Relaxed point defects in BaAl4Se7 (Pmn21)

Each is one defect in a periodic cell, named by the atoms that it adds and removes. Nearby atoms may have rearranged, and its site needn't be the most stable one. Unless it was free, the lattice is the bulk crystal's, which may come from another functional.

One interstitial Se atom (Al32Ba8Se57, charge -1, atomic moments summing to 0.6 μB), relaxed in r2SCAN:
97
Lattice="0 -13.1392 0 0 -6.5696 12.4945 -15.6039 0 0" pbc="T T T"
Se -5.988 -8.747 0.006
Se -9.672 -2.191 0.044
Se -1.837 -2.019 0.043
Se -7.789 -12.251 0.07
Se -11.665 -12.14 0.097
Se -3.87 -12.055 0.056
Ba -15.555 -11.937 0.061
Se -9.57 -8.74 0.088
Se -1.783 -8.529 0.064
Se -7.745 -5.676 0.124
Se -3.849 -5.458 0.093
Se -13.77 -8.585 0.163
Ba -15.505 -5.51 0.214
Se -11.557 -5.564 0.316
Se -13.928 -1.624 0.308
Al -1.851 -8.685 2.424
Al -1.919 -2.21 2.394
Al -3.905 -11.971 2.481
Al -11.7 -11.933 2.504
Al -13.691 -8.74 2.536
Al -3.868 -5.39 2.531
Al -13.702 -2.102 2.581
Al -11.66 -5.342 2.703
Se -1.818 -10.992 2.973
Se -13.787 -11.022 3.144
Se -1.789 -4.46 3.103
Se -3.955 -14.287 3.224
Se -0.087 -14.137 3.244
Se -9.612 -11.067 3.198
Se -5.971 -11.122 3.156
Se -3.919 -7.717 3.224
Se -5.957 -4.572 3.207
Se -13.769 -4.399 3.17
Se -11.635 -14.225 3.34
Ba -7.881 -14.073 3.285
Se -11.632 -7.677 3.346
Se -15.581 -7.497 3.255
Ba -7.852 -7.508 3.286
Se -9.567 -4.462 3.282
Al -5.894 -10.956 5.523
Al -9.588 -10.931 5.576
Al -5.9 -4.425 5.577
Al -9.62 -4.319 5.649
Al -3.953 -14.395 5.679
Al -3.888 -7.791 5.671
Al -11.666 -14.231 5.786
Ba -0.529 -12.247 5.791
Al -11.59 -7.711 5.794
Se -6.032 -15.297 6.244
Se -5.971 -8.706 6.232
Se -1.871 -15.263 6.342
Se -7.731 -12.201 6.298
Se -9.497 -8.665 6.294
Se -1.8 -8.658 6.313
Se -9.589 -15.202 6.359
Se -13.786 -15.053 6.37
Se -3.878 -12.059 6.363
Se -11.58 -11.92 6.443
Se -13.687 -8.531 6.366
Se -7.778 -5.624 6.369
Se -3.824 -5.459 6.353
Se -11.69 -5.348 6.39
Ba -15.508 -5.664 6.51
Se -14.238 -11.402 8.082
Al -1.872 -15.327 8.721
Al -13.745 -15.216 8.732
Al -13.756 -8.996 8.748
Al -1.852 -8.795 8.697
Al -3.876 -11.978 8.83
Al -3.861 -5.411 8.803
Al -11.679 -5.21 8.842
Al -11.866 -11.745 8.97
Se -5.972 -17.741 9.424
Se -1.771 -17.614 9.384
Se -13.803 -17.495 9.391
Se -5.991 -11.189 9.428
Se -3.926 -7.749 9.436
Se -15.567 -7.588 9.437
Se -11.633 -7.514 9.388
Se -9.584 -17.506 9.491
Se -3.951 -14.324 9.473
Se -9.538 -11.222 9.469
Se -1.833 -11.031 9.453
Ba -7.912 -14.164 9.566
Se -11.744 -14.132 9.583
Se -0.04 -14.086 9.572
Ba -8.038 -7.558 9.574
Se -12.875 -10.259 10.615
Al -11.802 -8.115 11.735
Al -5.931 -17.577 11.788
Al -9.61 -11.013 11.83
Al -5.916 -11.005 11.794
Al -9.683 -17.568 11.876
Al -3.924 -14.361 11.915
Al -3.95 -7.826 11.875
Al -11.647 -14.393 12.011
Se -6.033 -8.736 12.461

One interstitial Ba atom (Al32Ba9Se56, charge +2), loosely relaxed in r2SCAN:
97
Lattice="0 -13.1392 0 0 -6.5696 12.4945 -15.6039 0 0" pbc="T T T"
Se -13.853 -8.616 0.044
Se -9.64 -8.613 0.032
Se -13.753 -2.041 0.048
Se -11.729 -12.058 0.053
Se -11.826 -5.42 0.141
Se -6.004 -2.027 0.086
Se -1.808 -2.013 0.147
Ba -15.557 -12.161 0.152
Se -3.79 -11.953 0.245
Se -7.74 -11.941 0.214
Se -1.848 -8.563 0.162
Se -5.974 -8.519 0.213
Se -7.768 -5.585 0.212
Ba -0.022 -5.594 0.216
Se -3.835 -5.314 0.234
Al -13.802 -8.761 2.405
Al -13.768 -2.187 2.43
Al -11.772 -12.035 2.496
Al -1.91 -8.716 2.536
Al -1.871 -2.16 2.528
Al -11.807 -5.354 2.572
Al -3.856 -11.935 2.695
Al -3.877 -5.304 2.684
Se -9.601 -11.353 3.072
Se -13.801 -11.029 3.109
Se -11.758 -7.692 3.147
Se -11.693 -14.356 3.2
Ba -7.761 -14.33 3.217
Se -15.6 -14.037 3.204
Ba -7.749 -7.475 3.175
Se -0.019 -7.498 3.241
Se -9.663 -4.577 3.206
Se -13.881 -4.436 3.15
Se -3.948 -14.275 3.317
Se -6.016 -11.176 3.256
Se -1.806 -10.966 3.269
Se -3.977 -7.646 3.327
Se -5.998 -4.483 3.313
Se -1.791 -4.412 3.251
Al -9.804 -11.093 5.372
Al -11.746 -14.436 5.648
Al -5.947 -10.959 5.593
Al -11.856 -7.744 5.554
Al -9.701 -4.402 5.58
Al -5.991 -4.36 5.691
Al -3.98 -14.34 5.762
Se -9.737 -8.745 5.786
Al -3.938 -7.703 5.761
Se -9.629 -15.274 6.243
Se -13.858 -15.24 6.311
Se -6.089 -15.218 6.345
Se -11.821 -12.081 6.32
Se -6.027 -8.682 6.269
Se -13.874 -8.632 6.294
Se -11.765 -5.45 6.341
Se -1.892 -15.175 6.391
Ba -0.025 -12.221 6.355
Se -3.914 -11.995 6.424
Se -1.867 -8.554 6.386
Ba -15.598 -5.568 6.383
Se -7.847 -5.638 6.442
Se -7.897 -12.055 6.461
Se -3.919 -5.381 6.466
Ba -8.398 -9.537 8.405
Al -13.851 -15.433 8.69
Al -13.759 -8.776 8.66
Al -1.877 -8.714 8.746
Al -1.885 -15.29 8.762
Al -11.911 -12.179 8.759
Al -11.723 -5.409 8.779
Al -3.823 -11.913 8.852
Al -3.743 -5.294 8.892
Se -13.829 -17.705 9.373
Se -1.673 -17.551 9.445
Se -13.843 -11.035 9.379
Se -11.63 -7.777 9.383
Se -9.664 -17.602 9.492
Se -11.807 -14.469 9.458
Se -0.016 -14.066 9.466
Se -1.791 -10.962 9.457
Se -15.592 -7.523 9.491
Ba -7.612 -14.325 9.644
Se -3.917 -14.204 9.591
Se -5.926 -11.16 9.604
Se -3.948 -7.613 9.586
Se -5.658 -17.25 9.657
Se -9.77 -11.838 9.699
Ba -7.333 -6.676 9.902
Al -11.658 -7.816 11.843
Al -9.721 -17.437 11.868
Al -11.758 -14.339 11.904
Al -3.892 -14.207 12.038
Al -9.715 -11.054 11.956
Al -5.914 -10.888 11.975
Al -3.884 -7.715 12.045
Al -5.776 -17.322 12.066
Se -9.494 -8.709 12.228

One interstitial Ba atom (Al32Ba9Se56, charge +1, atomic moments summing to 0.4 μB), relaxed in r2SCAN:
97
Lattice="0 -13.1392 0 0 -6.5696 12.4945 -15.6039 0 0" pbc="T T T"
Se -13.855 -8.612 0.044
Se -13.763 -2.046 0.05
Ba -15.562 -12.178 0.133
Se -11.747 -12.061 0.054
Se -9.651 -8.619 0.05
Se -11.828 -5.424 0.141
Se -5.994 -2.049 0.107
Se -1.821 -2.01 0.136
Se -7.767 -11.945 0.236
Se -3.781 -11.949 0.23
Se -5.972 -8.575 0.199
Se -1.84 -8.569 0.153
Se -7.765 -5.596 0.219
Ba -0.032 -5.59 0.212
Se -3.831 -5.343 0.218
Al -13.802 -8.76 2.406
Al -13.771 -2.189 2.43
Al -11.773 -12.032 2.496
Al -1.907 -8.721 2.525
Al -1.873 -2.157 2.512
Al -11.807 -5.36 2.571
Al -3.855 -11.931 2.677
Al -3.87 -5.306 2.663
Se -9.613 -11.346 3.097
Se -13.805 -11.027 3.109
Se -11.701 -14.352 3.203
Ba -7.753 -14.297 3.215
Se -15.602 -14.04 3.202
Se -11.764 -7.694 3.157
Ba -7.745 -7.463 3.199
Se -0.021 -7.499 3.239
Se -9.671 -4.575 3.207
Se -13.881 -4.438 3.151
Se -1.787 -4.409 3.239
Se -3.941 -14.269 3.312
Se -6.011 -11.181 3.255
Se -1.807 -10.965 3.27
Se -3.967 -7.645 3.315
Se -5.984 -4.479 3.296
Al -9.792 -11.057 5.403
Al -5.949 -10.956 5.595
Al -11.836 -7.738 5.57
Al -9.689 -4.401 5.583
Al -11.739 -14.421 5.652
Al -5.983 -4.35 5.675
Al -3.971 -14.325 5.756
Se -9.717 -8.715 5.808
Al -3.935 -7.699 5.751
Se -9.625 -15.267 6.237
Se -6.022 -8.674 6.245
Se -13.851 -15.228 6.314
Se -6.08 -15.205 6.324
Se -11.816 -12.069 6.328
Se -13.863 -8.621 6.307
Se -1.88 -15.161 6.385
Ba -0.014 -12.209 6.381
Se -3.907 -11.985 6.426
Se -1.863 -8.551 6.384
Ba -15.597 -5.577 6.411
Se -7.832 -5.622 6.426
Se -11.755 -5.442 6.353
Se -7.893 -12.038 6.47
Se -3.909 -5.376 6.454
Ba -8.358 -9.44 8.48
Al -13.843 -15.431 8.693
Al -13.758 -8.759 8.679
Al -1.903 -8.709 8.746
Al -1.881 -15.299 8.756
Al -11.889 -12.154 8.767
Al -11.706 -5.41 8.796
Al -3.829 -11.926 8.857
Al -3.776 -5.294 8.89
Se -13.833 -17.705 9.364
Se -1.686 -17.563 9.426
Se -13.837 -11.028 9.381
Se -1.793 -10.964 9.447
Se -11.634 -7.783 9.389
Se -9.659 -17.594 9.499
Se -11.805 -14.453 9.461
Se -0.014 -14.068 9.463
Se -0.009 -7.523 9.488
Se -5.702 -17.262 9.608
Se -3.908 -14.223 9.581
Se -5.937 -11.218 9.604
Se -3.965 -7.617 9.576
Ba -7.628 -14.35 9.661
Se -9.748 -11.817 9.691
Ba -7.355 -6.756 9.948
Al -11.665 -7.821 11.84
Al -9.723 -17.446 11.867
Al -11.756 -14.339 11.906
Al -5.799 -17.385 12.003
Al -3.902 -14.238 12.028
Al -9.709 -11.061 11.954
Al -5.913 -10.896 11.964
Al -3.906 -7.702 12.026
Se -9.517 -8.723 12.27

One interstitial Al atom (Al33Ba8Se56, charge +3), relaxed in r2SCAN:
97
Lattice="0 -13.1392 0 0 -6.5696 12.4945 -15.6039 0 0" pbc="T T T"
Se -13.828 -2.053 0.01
Se -9.621 -2.119 0.025
Se -9.595 -8.679 0.111
Se -6.004 -8.695 0.092
Se -7.799 -5.627 0.104
Se -11.788 -5.425 0.068
Se -6.028 -2.134 0.116
Se -1.854 -2.081 0.116
Se -7.806 -12.201 0.179
Se -3.857 -12.029 0.176
Se -1.827 -8.621 0.151
Se -3.851 -5.436 0.201
Se -11.802 -11.978 0.301
Se -13.764 -8.729 0.277
Ba -0.12 -5.654 0.335
Al -13.769 -2.173 2.383
Al -1.876 -8.748 2.52
Al -11.703 -5.227 2.506
Al -1.852 -2.142 2.487
Al -3.808 -11.941 2.623
Al -13.698 -8.631 2.633
Al -3.847 -5.341 2.645
Al -11.591 -11.988 2.733
Ba -7.589 -7.484 3.007
Se -11.664 -14.352 3.197
Ba -7.629 -14.234 3.231
Se -15.571 -13.992 3.155
Se -9.45 -11.153 3.192
Se -5.895 -11.098 3.243
Se -1.704 -11.016 3.157
Se -11.579 -7.563 3.214
Se -9.569 -4.508 3.167
Se -13.802 -4.407 3.157
Se -1.763 -4.403 3.22
Se -3.907 -14.271 3.316
Se -3.929 -7.68 3.303
Se -0.027 -7.473 3.306
Se -5.946 -4.501 3.262
Se -13.424 -10.788 3.865
Al -9.446 -11.155 5.518
Al -9.559 -4.413 5.547
Al -11.7 -14.683 5.597
Al -5.834 -10.969 5.601
Al -11.749 -7.392 5.577
Al -5.962 -4.485 5.641
Al -4.003 -14.433 5.761
Al -3.993 -7.818 5.753
Ba -0.452 -12.335 6.246
Al -12.595 -10.242 6.19
Se -6.07 -15.362 6.349
Se -9.541 -15.311 6.252
Se -13.866 -15.159 6.347
Se -6.078 -8.743 6.309
Se -13.907 -8.13 6.293
Se -7.829 -5.802 6.317
Se -1.914 -15.301 6.423
Se -11.349 -12.395 6.391
Se -7.636 -12.246 6.434
Se -1.889 -8.653 6.365
Ba -0.357 -5.315 6.371
Se -11.68 -5.216 6.418
Se -3.848 -12.103 6.453
Se -10.405 -9.127 6.529
Se -3.899 -5.492 6.451
Se -13.637 -10.882 8.397
Al -13.804 -15.319 8.725
Al -1.957 -8.788 8.725
Al -13.778 -8.458 8.71
Al -1.901 -15.299 8.82
Al -11.56 -12.094 8.826
Al -3.85 -11.935 8.913
Al -3.914 -5.372 8.897
Al -11.736 -5.284 8.889
Se -13.857 -17.579 9.424
Se -5.998 -17.654 9.539
Se -1.829 -17.573 9.472
Se -0.018 -14.031 9.506
Se -9.565 -11.144 9.48
Se -5.944 -11.086 9.517
Se -1.756 -11.019 9.459
Se -0.12 -7.478 9.491
Se -9.637 -17.677 9.58
Se -11.739 -14.343 9.585
Se -3.96 -14.267 9.578
Ba -7.686 -14.169 9.629
Se -3.986 -7.707 9.558
Se -11.698 -7.629 9.552
Ba -7.701 -7.483 9.735
Al -9.683 -10.962 11.849
Al -5.93 -17.537 11.916
Al -5.909 -10.955 11.882
Al -9.7 -17.525 11.954
Al -11.701 -14.38 12.047
Al -3.92 -14.336 12.021
Al -3.949 -7.795 12.006
Al -11.716 -7.742 12.018
Ba -0.203 -18.763 12.408

One interstitial Al atom (Al33Ba8Se56, charge +2, atomic moments summing to 0.4 μB), relaxed in r2SCAN:
97
Lattice="0 -13.1392 0 0 -6.5696 12.4945 -15.6039 0 0" pbc="T T T"
Se -9.599 -2.112 0.036
Se -13.8 -2.032 0.026
Se -9.588 -8.677 0.099
Se -5.995 -8.691 0.075
Se -1.82 -8.612 0.141
Se -7.776 -5.626 0.108
Se -11.756 -5.411 0.073
Se -6.016 -2.13 0.111
Se -1.843 -2.072 0.126
Se -7.795 -12.192 0.166
Se -11.763 -11.974 0.234
Se -3.85 -12.02 0.177
Se -13.764 -8.655 0.187
Se -3.838 -5.432 0.195
Ba -0.067 -5.64 0.287
Al -13.744 -2.157 2.397
Al -1.851 -8.752 2.513
Al -13.677 -8.663 2.543
Al -11.685 -5.244 2.511
Al -1.841 -2.149 2.499
Al -3.805 -11.94 2.628
Al -3.833 -5.35 2.642
Al -11.596 -11.949 2.665
Ba -7.591 -7.495 3.001
Se -13.78 -4.402 3.148
Se -11.655 -14.317 3.21
Se -15.566 -14.008 3.178
Se -9.452 -11.158 3.204
Se -5.905 -11.114 3.24
Se -1.707 -11.018 3.17
Se -11.589 -7.572 3.219
Se -9.548 -4.521 3.157
Se -1.749 -4.416 3.214
Se -3.905 -14.274 3.309
Ba -7.673 -14.218 3.256
Se -3.913 -7.688 3.3
Se -15.594 -7.486 3.267
Se -5.934 -4.51 3.258
Se -13.476 -10.821 3.616
Al -9.562 -11.17 5.534
Al -9.562 -4.448 5.533
Al -11.7 -14.686 5.615
Al -5.862 -10.982 5.6
Al -11.854 -7.47 5.584
Al -5.951 -4.477 5.637
Al -3.985 -14.416 5.753
Al -3.992 -7.82 5.752
Se -9.538 -15.348 6.235
Al -12.936 -10.409 6.195
Se -6.058 -15.348 6.336
Se -6.083 -8.746 6.295
Se -7.809 -5.808 6.308
Se -1.894 -15.271 6.413
Se -13.861 -15.215 6.351
Se -11.416 -12.438 6.445
Ba -0.358 -12.268 6.379
Se -7.694 -12.227 6.42
Se -3.85 -12.084 6.438
Se -1.89 -8.641 6.377
Se -14.007 -8.097 6.365
Se -3.888 -5.489 6.443
Se -11.67 -5.273 6.398
Ba -0.315 -5.295 6.403
Se -10.644 -9.251 6.556
Al -13.771 -15.309 8.731
Al -1.932 -8.767 8.74
Al -1.895 -15.296 8.803
Al -13.755 -8.498 8.761
Al -11.587 -12.01 8.872
Al -3.853 -11.925 8.893
Se -13.687 -10.892 8.887
Al -3.899 -5.368 8.89
Al -11.713 -5.278 8.865
Se -13.827 -17.569 9.427
Se -5.985 -17.654 9.524
Se -9.608 -17.645 9.537
Se -1.821 -17.564 9.477
Se -0.011 -14.04 9.5
Se -9.529 -11.139 9.489
Se -5.944 -11.08 9.512
Se -1.769 -11.008 9.467
Se -11.666 -7.608 9.546
Se -0.105 -7.465 9.524
Se -11.697 -14.309 9.56
Se -3.952 -14.257 9.564
Ba -7.721 -14.148 9.599
Se -3.974 -7.7 9.561
Ba -7.713 -7.485 9.726
Al -9.676 -17.515 11.91
Al -5.918 -17.533 11.901
Al -9.656 -10.953 11.853
Al -5.894 -10.952 11.877
Al -11.681 -14.354 12.003
Al -3.909 -14.329 12.008
Al -3.937 -7.786 12.008
Al -11.688 -7.735 11.996
Ba -0.155 -18.775 12.463

Se in place of one Ba atom (Al32Ba7Se57, charge +2), relaxed in r2SCAN:
96
Lattice="0 -13.1392 0 0 -6.5696 12.4945 -15.6039 0 0" pbc="T T T"
Ba 0.002 -5.793 0.021
Se -7.8 -12.174 0.09
Se -11.744 -11.866 0.09
Se -3.859 -11.858 0.095
Se -7.798 -5.531 0.117
Se -11.746 -5.434 0.109
Se -3.855 -5.43 0.113
Se -9.703 -2.091 0.095
Se -5.893 -2.084 0.101
Se -13.912 -1.635 0.274
Se -1.684 -1.621 0.282
Se 0.001 -12.704 1.577
Al -13.772 -8.785 2.329
Al -1.835 -8.783 2.332
Al -11.668 -12.008 2.49
Al -3.939 -12.002 2.494
Al -11.722 -5.46 2.546
Al -13.557 -2.279 2.535
Al -2.046 -2.272 2.541
Al -3.881 -5.451 2.55
Se -13.852 -11.148 3.143
Se -1.755 -11.145 3.148
Se -13.834 -4.516 3.085
Se -1.768 -4.51 3.087
Se -9.654 -11.107 3.233
Se -5.955 -11.104 3.237
Se -11.724 -7.812 3.222
Se -3.88 -7.804 3.226
Se 0 -7.609 3.208
Se -9.645 -4.62 3.213
Se -5.959 -4.613 3.216
Se -11.588 -14.298 3.284
Se -4.016 -14.292 3.289
Ba -7.804 -14.14 3.331
Ba -7.797 -7.562 3.265
Se -15.601 -14.186 3.445
Al -9.677 -10.966 5.616
Al -5.932 -10.962 5.621
Al -9.684 -4.439 5.587
Al -5.92 -4.435 5.589
Al -11.647 -14.34 5.747
Al -11.688 -7.815 5.687
Al -3.916 -7.81 5.691
Al -3.96 -14.333 5.752
Se -9.588 -15.31 6.289
Se -6.019 -15.306 6.291
Se -13.797 -15.13 6.272
Se -1.81 -15.121 6.275
Se -7.803 -12.224 6.341
Se -13.79 -8.651 6.34
Se -9.593 -8.698 6.265
Se -6.011 -8.693 6.27
Se -1.814 -8.646 6.341
Se -7.801 -5.662 6.339
Se -11.759 -5.477 6.34
Se -3.844 -5.471 6.343
Se -11.754 -11.999 6.38
Se -3.853 -11.992 6.383
Ba -15.6 -5.624 6.589
Ba -15.6 -12.029 6.73
Al -13.731 -15.329 8.666
Al -1.872 -15.324 8.667
Al -13.753 -8.734 8.725
Al -1.848 -8.731 8.726
Al -11.724 -11.912 8.838
Al -3.879 -11.906 8.84
Al -11.74 -5.334 8.789
Al -3.859 -5.329 8.792
Se -9.627 -17.674 9.437
Se -5.973 -17.669 9.439
Se -13.816 -17.566 9.363
Se -1.783 -17.561 9.364
Se -11.673 -14.259 9.446
Se -3.931 -14.253 9.449
Se -15.602 -14.07 9.422
Ba -7.798 -14.045 9.55
Se -9.631 -11.066 9.462
Se -5.972 -11.057 9.464
Se -13.786 -10.976 9.503
Se -1.814 -10.974 9.501
Se -11.701 -7.674 9.508
Se -3.899 -7.669 9.514
Se -15.601 -7.508 9.508
Ba -7.795 -7.478 9.507
Al -9.64 -17.481 11.807
Al -5.963 -17.477 11.809
Al -9.69 -10.913 11.831
Al -5.909 -10.906 11.834
Al -11.662 -14.333 11.896
Al -3.944 -14.328 11.898
Al -11.695 -7.601 11.929
Al -3.904 -7.591 11.935
Se -13.754 -15.229 12.487
Se -9.566 -15.209 12.487
Se -6.039 -15.205 12.491
Se -1.853 -15.224 12.49

Se in place of one Ba atom (Al32Ba7Se57, charge -2), loosely relaxed in r2SCAN:
96
Lattice="0 -13.1392 0 0 -6.5696 12.4945 -15.6039 0 0" pbc="T T T"
Se -9.574 -8.681 0.032
Se -6.095 -8.523 0.011
Se -9.575 -2.043 0.01
Se -5.819 -1.955 0.048
Se -7.867 -12.139 0.119
Se -11.822 -11.986 0.146
Se -4.041 -11.7 0.138
Se -13.712 -8.623 0.115
Se -1.838 -8.519 0.114
Se -7.766 -5.474 0.124
Se -13.704 -2.227 0.098
Se -1.481 -0.513 0.118
Se -11.691 -5.422 0.153
Se -3.879 -5.404 0.206
Se -1.91 -2.86 0.184
Ba -15.401 -5.671 0.264
Al -3.85 -11.899 2.546
Al -13.711 -8.826 2.481
Al -1.854 -8.788 2.469
Al -1.805 -2.293 2.52
Al -13.724 -2.228 2.452
Al -11.757 -11.955 2.586
Al -11.702 -5.396 2.599
Al -3.861 -5.391 2.663
Se -11.657 -14.298 3.248
Se -3.877 -14.269 3.199
Se -9.62 -11.162 3.223
Se -5.993 -11.145 3.244
Se -11.63 -7.733 3.238
Se -15.57 -7.549 3.215
Se -9.597 -4.564 3.235
Se -5.987 -4.559 3.237
Se -13.768 -4.49 3.217
Se -15.569 -14.229 3.338
Ba -7.771 -14.103 3.27
Se -13.756 -11.018 3.318
Se -1.83 -10.995 3.267
Se -3.958 -7.735 3.251
Ba -7.775 -7.557 3.31
Se -1.828 -4.519 3.414
Al -3.92 -14.325 5.644
Al -9.67 -10.976 5.588
Al -5.946 -10.963 5.601
Al -9.669 -4.401 5.604
Al -5.941 -4.38 5.603
Al -11.658 -14.35 5.688
Al -11.652 -7.785 5.677
Al -3.951 -7.76 5.69
Se -9.578 -15.275 6.282
Se -6.001 -15.243 6.252
Ba -15.581 -12.171 6.311
Se -9.577 -8.712 6.274
Se -6.021 -8.698 6.296
Se -13.748 -8.59 6.325
Se -1.841 -8.547 6.311
Se -13.755 -15.148 6.35
Se -1.832 -15.106 6.361
Se -7.806 -12.2 6.387
Se -11.712 -12.024 6.392
Se -3.898 -12.004 6.379
Se -7.801 -5.631 6.371
Se -11.718 -5.456 6.37
Se -3.911 -5.432 6.402
Ba -0.005 -5.604 6.47
Al -13.718 -15.326 8.719
Al -1.881 -15.299 8.73
Al -13.738 -8.751 8.692
Al -1.846 -8.716 8.675
Al -11.723 -11.943 8.833
Al -3.871 -11.904 8.819
Al -11.761 -5.367 8.821
Al -3.888 -5.306 8.849
Se -1.778 -10.999 9.328
Se -13.823 -17.576 9.389
Se -1.808 -17.55 9.404
Se -13.804 -11.023 9.376
Se -15.585 -7.517 9.435
Se -9.669 -17.676 9.491
Se -6.012 -17.607 9.475
Se -11.651 -14.268 9.519
Se -3.942 -14.226 9.526
Se -15.59 -14.07 9.46
Se -9.633 -11.088 9.483
Se -5.946 -11.037 9.512
Se -11.685 -7.699 9.505
Se -3.897 -7.644 9.523
Ba -7.777 -13.996 9.603
Ba -7.746 -7.439 9.63
Al -9.768 -17.528 11.864
Al -6.076 -17.375 11.856
Al -9.667 -10.878 11.85
Al -5.865 -10.806 11.887
Al -11.652 -14.318 11.969
Al -3.933 -14.292 11.977
Al -11.725 -7.751 11.96
Al -3.715 -7.466 11.96

Se in place of one Ba atom (Al32Ba7Se57, charge -4), loosely relaxed in r2SCAN:
96
Lattice="0 -13.1392 0 0 -6.5696 12.4945 -15.6039 0 0" pbc="T T T"
Se -9.503 -8.692 0.03
Se -6.104 -8.692 0.013
Se -9.589 -2.033 0.018
Se -7.805 -12.194 0.095
Se -7.801 -5.554 0.125
Se -13.725 -2.197 0.144
Se -1.867 -2.174 0.118
Se -11.767 -11.989 0.22
Se -3.839 -11.985 0.197
Se -11.671 -5.359 0.185
Se -3.936 -5.348 0.153
Ba -15.59 -5.905 0.349
Se -0.025 -11.295 0.834
Al -14.258 -9.707 1.856
Al -1.38 -9.68 1.853
Al -13.752 -2.264 2.501
Al -1.829 -2.256 2.473
Al -3.953 -12.032 2.638
Al -3.969 -5.382 2.623
Al -11.658 -12.027 2.662
Al -11.617 -5.397 2.656
Se -0.004 -8.005 2.893
Se -9.499 -11.294 3.237
Se -6.121 -11.328 3.216
Se -11.335 -7.665 3.191
Se -4.235 -7.652 3.154
Se -13.76 -4.554 3.215
Se -1.822 -4.548 3.179
Se -9.579 -4.321 3.25
Se -6.014 -4.326 3.231
Se -11.657 -14.377 3.3
Se -3.925 -14.38 3.273
Ba -7.783 -7.399 3.348
Ba -7.822 -14.263 3.351
Se -15.596 -14.223 3.366
Se -13.253 -10.754 3.713
Se -2.379 -10.742 3.708
Al -11.603 -7.761 5.539
Al -3.972 -7.766 5.502
Al -9.64 -10.995 5.583
Al -5.953 -11.003 5.555
Al -9.643 -4.36 5.618
Al -5.945 -4.365 5.599
Al -11.652 -14.363 5.739
Al -3.946 -14.37 5.71
Ba -0.011 -12.181 6.193
Se -9.607 -8.758 6.335
Se -5.975 -8.759 6.288
Se -13.761 -8.381 6.293
Se -1.819 -8.377 6.282
Se -9.573 -15.261 6.383
Se -6.027 -15.264 6.35
Se -13.75 -15.135 6.42
Se -1.851 -15.14 6.408
Se -7.796 -12.208 6.425
Se -3.933 -12.051 6.402
Se -11.667 -12.043 6.419
Se -7.793 -5.636 6.363
Se -11.653 -5.442 6.378
Se -3.936 -5.449 6.357
Ba -15.593 -5.46 6.543
Al -13.745 -8.674 8.643
Al -1.855 -8.675 8.632
Al -13.697 -15.28 8.811
Al -1.915 -15.282 8.8
Al -11.7 -11.886 8.837
Al -3.916 -11.887 8.819
Al -3.868 -5.35 8.794
Al -11.739 -5.345 8.815
Se -13.794 -10.957 9.302
Se -1.819 -10.961 9.284
Se -13.801 -17.563 9.392
Se -1.81 -17.563 9.384
Se -0.006 -14.001 9.424
Se -9.646 -17.671 9.518
Se -5.965 -17.683 9.503
Se -11.599 -14.194 9.528
Se -4.019 -14.197 9.504
Se -9.603 -11.054 9.506
Se -6.016 -11.056 9.487
Se -11.693 -7.667 9.535
Se -3.913 -7.672 9.508
Se 0 -7.511 9.488
Ba -7.814 -14.071 9.583
Ba -7.814 -7.5 9.593
Al -9.708 -17.541 11.899
Al -5.901 -17.543 11.884
Al -9.669 -10.874 11.872
Al -5.944 -10.867 11.854
Al -11.541 -14.24 12
Al -4.071 -14.23 11.972
Al -11.748 -7.747 11.996
Al -3.855 -7.744 11.97
Se -2.011 -15.126 12.34
Se -13.596 -15.151 12.352
Se -6.015 -8.595 12.49
